Relaxed structures: R-3m Ba3Nb2O8(0001) on P63/mmc MoSe2(0001)

1 cell of Ba3Nb2O8(0001) on 3 of MoSe2(0001), with [11-20] along [1-100]; the film is strained by −4.5% and −4.5% in the plane and +3.6% along its normal. The learned potential PET-MAD placed the film on the substrate, for up to three pairs of terminations. DFT then relaxed up to 6 Å on each side of the interface, with the rest of the substrate held and the rest of the film rigid, and the same atoms of each slab alone.

The interface (9 Ba, 12 Mo, 6 Nb, 24 O and 24 Se atoms), relaxed in r2SCAN+rVV10:
75
Lattice="0 5.733 0 -4.9649 -2.8665 0 0 0 60.48" pbc="T T F"
Se -4.96 0.955 7.033
Se -1.65 0.955 7.033
Se -3.305 3.822 7.033
Mo -4.962 -0.956 8.688
Mo -3.307 1.91 8.688
Mo -1.652 4.777 8.688
Se -4.963 0.954 10.336
Se -1.653 0.954 10.336
Se -3.308 3.821 10.336
Se -1.655 -0.956 13.621
Se -3.31 1.911 13.621
Se 0 1.911 13.621
Mo -3.31 -1.911 15.281
Mo -1.655 0.955 15.281
Mo 0 3.822 15.281
Se -1.655 -0.956 16.94
Se -3.31 1.911 16.94
Se 0 1.911 16.94
Se -3.31 -1.911 20.184
Se -1.655 0.955 20.184
Se 0 3.822 20.184
Mo -1.655 -0.956 21.844
Mo -3.31 1.911 21.844
Mo 0 1.911 21.844
Se -3.31 -1.911 23.503
Se -1.655 0.955 23.503
Se 0 3.822 23.503
Se -1.661 -0.955 26.75
Se -3.315 1.913 26.75
Se -0.005 1.912 26.749
Mo -3.316 -1.91 28.406
Mo -1.66 0.957 28.405
Mo -0.005 3.823 28.406
Se -1.651 -0.949 30.061
Se -3.316 1.903 30.061
Se -0.013 1.917 30.063
Ba -3.288 3.815 33.107
O -3.313 0.718 33.641
O -0.598 5.357 33.618
O -1.007 2.534 33.693
Nb -1.639 0.943 34.346
O -3.323 3.769 35.585
Ba -4.939 0.982 35.848
O -1.659 0.861 36.213
Nb -3.297 3.819 37.449
O -4.138 -0.439 38.134
O -4.152 2.352 38.134
O -1.597 3.807 38.13
Ba -1.641 0.953 38.815
Ba -4.951 0.951 40.335
O -2.439 -0.449 41.016
O -0.028 0.96 41.015
O -2.454 2.343 41.016
Nb -3.295 3.818 41.707
O -4.956 0.952 42.955
Ba -1.641 0.953 43.259
O -3.297 3.817 43.565
Nb -4.951 0.952 44.812
O -0.828 -0.439 45.504
O -3.252 0.941 45.5
O -0.843 2.352 45.504
Ba -3.296 3.82 46.185
Ba -1.641 0.951 47.705
O -4.109 -0.524 48.386
O -4.094 2.418 48.386
O -1.683 3.827 48.385
Nb -4.95 0.951 49.073
O -1.698 0.946 50.279
Ba -3.276 3.823 50.665
O -0.016 3.803 50.941
Nb -1.644 0.952 52.142
O -4.923 -2.213 52.795
O -2.728 -0.349 52.84
O -2.221 2.546 52.836
Ba -4.952 0.955 53.437

The strained slab of R-3m Ba3Nb2O8(0001) alone (9 Ba, 6 Nb and 24 O atoms), relaxed in r2SCAN+rVV10:
39
Lattice="0 5.733 0 -4.9649 -2.8665 0 0 0 33.6" pbc="T T F"
Ba -3.299 3.814 6.639
O -3.311 0.675 7.198
O -1.04 2.53 7.201
O -0.567 5.367 7.22
Nb -1.643 0.949 7.903
O -3.304 -1.903 9.12
Ba -4.945 0.939 9.399
O -1.659 0.97 9.767
Nb -3.295 3.815 10.988
O -4.136 -0.443 11.674
O -4.152 2.349 11.674
O -1.596 3.804 11.67
Ba -1.64 0.95 12.355
Ba -4.95 0.948 13.875
O -2.438 -0.452 14.556
O -0.027 0.957 14.556
O -2.453 2.34 14.556
Nb -3.294 3.815 15.247
O -4.955 0.949 16.495
Ba -1.64 0.95 16.8
O -3.296 3.814 17.106
Nb -4.95 0.949 18.353
O -0.827 -0.443 19.044
O -3.251 0.938 19.04
O -0.842 2.349 19.044
Ba -3.295 3.816 19.725
Ba -1.64 0.948 21.245
O -4.108 -0.527 21.926
O -4.093 2.414 21.926
O -1.682 3.824 21.926
Nb -4.949 0.948 22.613
O -1.697 0.943 23.819
Ba -3.275 3.82 24.205
O -0.015 3.8 24.481
Nb -1.643 0.949 25.682
O -4.922 -2.216 26.335
O -2.727 -0.352 26.38
O -2.22 2.543 26.377
Ba -4.951 0.951 26.978
